Relaxed crystal structures

SrGeO3 (P-1), relaxed in r2SCAN:
{"group": "P-1", "cell": {"a": 7.082, "b": 7.126, "c": 9.879, "alpha": 70.11, "beta": 82.97, "gamma": 75.6}, "sites": [["Sr", "2i", 0.0718, 0.4239, 0.3339], ["Sr", "2i", 0.2408, 0.2502, 1.0007], ["Sr", "2i", 0.4101, 0.7779, 0.3564], ["Ge", "2i", 0.0499, 0.0202, 0.6981], ["Ge", "2i", 0.2704, 0.7711, 0.9863], ["Ge", "2i", 0.3996, 0.6544, 0.7092], ["O", "2i", 0.042, 0.732, 0.4059], ["O", "2i", 0.1243, 0.5982, 0.0575], ["O", "2i", 0.1345, 0.1133, 0.263], ["O", "2i", 0.1424, 1.0098, 0.8628], ["O", "2i", 0.2583, 0.9011, 0.6093], ["O", "2i", 0.2699, 0.4663, 0.7444], ["O", "2i", 0.3861, 0.8436, 0.0969], ["O", "2i", 0.4055, 0.3951, 0.4062], ["O", "2i", 0.4649, 0.6885, 0.8666]]}

KAsO3 (P-1), relaxed in r2SCAN:
{"group": "P-1", "cell": {"a": 7.573, "b": 7.58, "c": 10.319, "alpha": 85.38, "beta": 68.82, "gamma": 73.02}, "sites": [["K", "2i", 0.0897, 0.3977, 0.1609], ["K", "2i", 0.2451, 0.2617, 0.4985], ["K", "2i", 0.2703, 0.949, 0.837], ["As", "2i", 0.1687, 0.8604, 0.2059], ["As", "2i", 0.2698, 0.7631, 0.4765], ["As", "2i", 0.4751, 0.4794, 0.7983], ["O", "2i", 0.0013, 0.7493, 0.2433], ["O", "2i", 0.1143, 0.6407, 0.5442], ["O", "2i", 0.1445, 0.0416, 0.1091], ["O", "2i", 0.1922, 0.9268, 0.3588], ["O", "2i", 0.2409, 0.5401, 0.8941], ["O", "2i", 0.3327, 0.8797, 0.5708], ["O", "2i", 0.4099, 0.7139, 0.122], ["O", "2i", 0.403, 0.3653, 0.2376], ["O", "2i", 0.4987, 0.6267, 0.3581]]}

NaPO3 (P-1), relaxed in r2SCAN:
{"group": "P-1", "cell": {"a": 7.017, "b": 7.066, "c": 7.832, "alpha": 93.61, "beta": 103.12, "gamma": 90.01}, "sites": [["Na", "2i", 0.0551, 0.2516, 0.2799], ["Na", "2i", 0.256, 0.4769, 0.0148], ["Na", "2i", 0.4215, 0.7434, 0.7017], ["P", "2i", 0.0405, 0.7369, 0.3187], ["P", "2i", 0.2806, 0.9461, 0.1162], ["P", "2i", 0.3792, 0.2644, 0.6784], ["O", "2i", 0.0431, 0.5623, 0.2016], ["O", "2i", 0.1271, 0.7334, 0.5099], ["O", "2i", 0.132, 0.9133, 0.2424], ["O", "2i", 0.1772, 0.1839, 0.7105], ["O", "2i", 0.2424, 0.8062, 0.962], ["O", "2i", 0.2755, 0.1541, 0.0956], ["O", "2i", 0.3658, 0.2694, 0.4873], ["O", "2i", 0.4415, 0.4381, 0.7968], ["O", "2i", 0.4893, 0.9124, 0.247]]}

NaPO3 (P-1), relaxed in r2SCAN:
{"group": "P-1", "cell": {"a": 6.729, "b": 6.833, "c": 9.298, "alpha": 67.58, "beta": 84.13, "gamma": 73.86}, "sites": [["Na", "2i", 0.1014, 0.4126, 0.3396], ["Na", "2i", 0.2305, 0.2694, 0.9978], ["Na", "2i", 0.4421, 0.752, 0.3326], ["P", "2i", 0.0102, 0.0294, 0.7006], ["P", "2i", 0.2654, 0.7695, 0.9752], ["P", "2i", 0.359, 0.676, 0.695], ["O", "2i", 0.0528, 0.733, 0.3943], ["O", "2i", 0.1401, 0.6092, 0.0499], ["O", "2i", 0.1488, 0.0975, 0.2589], ["O", "2i", 0.1226, 0.9982, 0.8572], ["O", "2i", 0.2041, 0.9161, 0.6159], ["O", "2i", 0.2472, 0.5019, 0.7377], ["O", "2i", 0.3864, 0.8283, 0.0697], ["O", "2i", 0.4569, 0.3408, 0.407], ["O", "2i", 0.4257, 0.6954, 0.8505]]}

BaSiO3 (P-1), relaxed in r2SCAN:
{"group": "P-1", "cell": {"a": 7.296, "b": 7.251, "c": 10.151, "alpha": 69.49, "beta": 83.84, "gamma": 75.54}, "sites": [["Ba", "2i", 0.0863, 0.3966, 0.3438], ["Ba", "2i", 0.2393, 0.2512, 0.9932], ["Ba", "2i", 0.4138, 0.7697, 0.3452], ["Si", "2i", 0.0474, 0.0145, 0.7126], ["Si", "2i", 0.2683, 0.7659, 0.975], ["Si", "2i", 0.3736, 0.6721, 0.7086], ["O", "2i", 0.0192, 0.7519, 0.3808], ["O", "2i", 0.1405, 0.6066, 0.0524], ["O", "2i", 0.1299, 0.0916, 0.2576], ["O", "2i", 0.1388, 0.9818, 0.8646], ["O", "2i", 0.2224, 0.892, 0.6324], ["O", "2i", 0.2741, 0.4882, 0.7304], ["O", "2i", 0.3801, 0.8309, 0.0727], ["O", "2i", 0.4437, 0.352, 0.3931], ["O", "2i", 0.4237, 0.6848, 0.8604]]}

NaPO3 (P-1), relaxed in r2SCAN0:
{"group": "P-1", "cell": {"a": 6.702, "b": 6.823, "c": 9.253, "alpha": 67.45, "beta": 84.05, "gamma": 73.6}, "sites": [["Na", "2i", 0.1022, 0.4133, 0.3399], ["Na", "2i", 0.23, 0.271, 0.998], ["Na", "2i", 0.4434, 0.7511, 0.3318], ["P", "2i", 0.0085, 0.0289, 0.7008], ["P", "2i", 0.2648, 0.7689, 0.9748], ["P", "2i", 0.3572, 0.6762, 0.6949], ["O", "2i", 0.0541, 0.7341, 0.3937], ["O", "2i", 0.1406, 0.6093, 0.0507], ["O", "2i", 0.1508, 0.0959, 0.259], ["O", "2i", 0.1206, 0.9952, 0.8572], ["O", "2i", 0.2011, 0.9145, 0.6171], ["O", "2i", 0.2468, 0.5024, 0.7376], ["O", "2i", 0.386, 0.8272, 0.0685], ["O", "2i", 0.4592, 0.3403, 0.407], ["O", "2i", 0.4225, 0.6944, 0.8503]]}
